Crystal record: Ba2OPo (P4/nmm)

Ba2OPo was built from Sr2OPo (P4/nmm; itself a constructed crystal) by replacing Sr by Ba.

r2SCAN: meta-GGA DFT (our DFT code), gave the structure
HSE06: hybrid DFT (our DFT code), relaxed for itself
PBEsol: plane-wave DFT (our DFT code), relaxed for itself
PET-MAD-S 1.6: machine-learned potential, relaxed for itself

Computing times, on virtual CPUs of a shared AMD EPYC server
Method | k-points | One run
r2SCAN (our DFT code) | 6×6×3 | 1.7 min on 1 CPU
PBEsol (our DFT code) | 6×6×3 | 54 s on 1 CPU
r2SCAN+D4 (our DFT code) | 6×6×3 | 45 s on 1 CPU
DD-RSH-CAM (VASP) | 3×3×2 | not given
HSE06 (our DFT code) | 4×4×2 | 3.1 min on 2 CPUs
PET-MAD-S 1.6 | n/a | under 1 s on 1 CPU
One run is the wall time to compute the 8-atom cell from scratch, at fixed geometry with those k-points, plus any analysis of its bands, orbitals and charges, which differs between methods. One run of DD-RSH-CAM (VASP) leaves out the run for its permittivity. Semilocal runs correct the energies, forces and stresses of HSE06 (our DFT code) for a coarse k-mesh, and a single run's time leaves them out.

Spin-orbit coupling splits the 6p bands of Po by 2 eV or more, so the gaps, masses and densities of states of a method without it are rough. The HSE06 k-mesh is coarse, which can put its gap about 0.05 eV off.

Property | r2SCAN | HSE06 | PBEsol | PET-MAD-S 1.6
Band gap (eV) | 2.06 | 2.43 | 1.56 | n/a
Formation energy (eV/atom) | −2.377 | −2.249 | −2.139 | n/a
Volume per atom (Å³) | 33.42 | 33.23 | 31.98 | 32.76
Mean static permittivity | 16.5 | n/a | 17.8 | n/a
Bulk modulus (GPa) | n/a | 35 | 37 | 39
Harmonic-mean electron mass (m_e) | 0.361 | 0.348 | 0.330 | n/a
Harmonic-mean hole mass (m_e) | 0.64 | 0.46 | 0.54 | n/a
Long-wavelength refractive index | 2.30 | n/a | 2.47 | n/a
Shear modulus (GPa) | n/a | 16 | 17 | 24
Debye temperature from elasticity (K) | n/a | 167 | 168 | 201

In r2SCAN the gap is direct; the valence edge is mainly Po p and O p.

At 0 K, r2SCAN finds no imaginary vibration at the zone centre.

The crystal is tetragonal (P4/nmm). Its primitive cell in extended XYZ format, in Å:
8
Lattice="0 3.6237 -3.6237 0 3.6237 3.6237 10.1796 0 0" pbc="T T T"
O 0.883 1.812 -1.812
O 9.296 1.812 1.812
Ba 0 0 0
Ba 0 3.624 0
Ba 3.334 1.812 -1.812
Ba 6.845 1.812 1.812
Po 7.132 1.812 -1.812
Po 3.048 1.812 1.812